Relaxed structures: P-3m1 Ti2O(0001) on Imm2 Cu2SnTe3(101)

7 cells of Ti2O(0001) on 1 of Cu2SnTe3(101), with [1-540] along [10-1]; the film is strained by −4.4% and −4.6% in the plane and +3.3% along its normal. The learned potential PET-MAD placed the film on the substrate, for up to three pairs of terminations. DFT then relaxed up to 6 Å on each side of the interface, with the rest of the substrate held and the rest of the film rigid, and the same atoms of each slab alone.

The interface (8 Cu, 21 O, 4 Sn, 12 Te and 42 Ti atoms), relaxed in r2SCAN+rVV10:
87
Lattice="7.4419 0 0 -3.7209 6.4596 0 0 0 40.32" pbc="T T F"
Te 3.774 2.288 6.784
Te 0.053 4.161 6.782
Te 3.505 6.458 6.79
Sn -1.279 6.457 7.555
Cu 6.175 2.157 7.698
Cu 2.454 4.296 7.694
Te -1.174 2.322 10.268
Te 2.547 4.136 10.264
Te 2.288 0.002 10.456
Sn 5.033 0 11.139
Cu 1.179 2.2 11.235
Cu 4.9 4.259 11.235
Te 1.366 2.326 13.78
Te -2.355 4.134 13.78
Te 4.981 0.077 14.122
Cu 0.063 4.355 14.461
Cu 3.709 2.223 14.733
Sn -3.378 6.454 15.018
Te -0.496 3.983 16.942
Te 2.919 2.522 17.503
Sn -2.128 6.123 17.831
Te 6.037 0.342 18.3
Cu 5.259 2.869 18.423
Cu 1.408 4.362 18.46
Ti 3.298 1.063 20.076
Ti 3.616 3.74 20.199
Ti -1.013 4.583 20.285
Ti 1.126 2.736 20.352
Ti -3.062 6.421 20.475
Ti 5.974 1.861 20.631
Ti 1.672 5.545 20.651
Ti 1.671 1.244 22.637
Ti 4.285 2.153 22.636
Ti -2.606 4.868 22.64
Ti -0.007 5.906 22.627
Ti -0.427 3.15 22.707
Ti 2.195 3.995 22.718
Ti 6.474 0.33 22.771
O 4.831 0.634 24.05
O 2.723 2.461 24.045
O 5.376 3.391 24.041
O -1.544 6.162 24.031
O 0.085 1.567 24.064
O 0.595 4.349 24.062
O 3.265 5.229 24.066
Ti 0.595 0.012 25.409
Ti 3.25 0.933 25.408
Ti 5.908 1.861 25.403
Ti 1.125 2.784 25.413
Ti 3.786 3.702 25.409
Ti -1.004 4.628 25.407
Ti 1.655 5.556 25.406
Ti 6.437 0.322 27.64
Ti 1.653 1.244 27.64
Ti 4.311 2.167 27.64
Ti -0.473 3.09 27.64
Ti 2.185 4.013 27.64
Ti -2.599 4.936 27.64
Ti 0.058 5.859 27.64
O 4.844 0.628 28.996
O 0.06 1.551 28.996
O 2.717 2.474 28.996
O 5.375 3.397 28.996
O 0.591 4.319 28.996
O 3.249 5.242 28.996
O -1.535 6.165 28.996
Ti 0.59 0.01 30.327
Ti 3.248 0.933 30.327
Ti 5.905 1.856 30.327
Ti 1.121 2.779 30.327
Ti 3.779 3.701 30.327
Ti -1.005 4.624 30.327
Ti 1.653 5.547 30.327
Ti 6.429 0.323 32.696
Ti 1.645 1.246 32.696
Ti 4.302 2.169 32.696
Ti -0.482 3.092 32.696
Ti 2.176 4.014 32.696
Ti -2.608 4.937 32.696
Ti 0.05 5.86 32.696
O 4.831 0.632 33.645
O 0.047 1.555 33.645
O 2.705 2.478 33.645
O 5.363 3.4 33.645
O 0.579 4.323 33.645
O 3.237 5.246 33.645
O -1.548 6.169 33.645

The strained slab of P-3m1 Ti2O(0001) alone (21 O and 42 Ti atoms), relaxed in r2SCAN+rVV10:
63
Lattice="7.4419 0 0 -3.7209 6.4596 0 0 0 26.88" pbc="T T F"
Ti 3.222 0.85 6.877
Ti 5.878 1.771 6.871
Ti 1.093 2.694 6.875
Ti 3.752 3.62 6.876
Ti -1.031 4.539 6.878
Ti 1.626 5.465 6.871
Ti -3.16 6.387 6.875
Ti 6.405 0.238 9.106
Ti 1.621 1.16 9.107
Ti 4.279 2.084 9.106
Ti -0.506 3.005 9.107
Ti 2.152 3.929 9.106
Ti -2.631 4.853 9.107
Ti 0.027 5.774 9.107
O 4.81 0.545 10.465
O 0.026 1.468 10.465
O 2.684 2.391 10.465
O 5.341 3.314 10.465
O 0.557 4.236 10.465
O 3.215 5.16 10.465
O -1.569 6.082 10.466
Ti 3.215 0.852 11.827
Ti 5.873 1.775 11.827
Ti 1.089 2.698 11.827
Ti 3.746 3.621 11.827
Ti -1.038 4.543 11.827
Ti 1.62 5.466 11.827
Ti -3.164 6.389 11.827
Ti 6.4 0.24 14.064
Ti 1.616 1.163 14.064
Ti 4.274 2.086 14.064
Ti -0.51 3.008 14.064
Ti 2.147 3.931 14.064
Ti -2.637 4.854 14.064
Ti 0.021 5.777 14.064
O 4.806 0.546 15.42
O 0.022 1.469 15.42
O 2.68 2.392 15.42
O 5.338 3.315 15.42
O 0.554 4.238 15.42
O 3.212 5.16 15.42
O -1.572 6.083 15.42
Ti 3.21 0.851 16.751
Ti 5.868 1.774 16.751
Ti 1.084 2.697 16.751
Ti 3.742 3.62 16.751
Ti -1.042 4.542 16.751
Ti 1.616 5.465 16.751
Ti -3.169 6.388 16.751
Ti 6.391 0.241 19.12
Ti 1.607 1.164 19.12
Ti 4.265 2.087 19.12
Ti -0.519 3.01 19.12
Ti 2.139 3.933 19.12
Ti -2.645 4.856 19.12
Ti 0.012 5.778 19.12
O 4.794 0.55 20.069
O 0.01 1.473 20.069
O 2.667 2.396 20.069
O 5.325 3.319 20.069
O 0.541 4.241 20.069
O 3.199 5.164 20.069
O -1.585 6.087 20.069
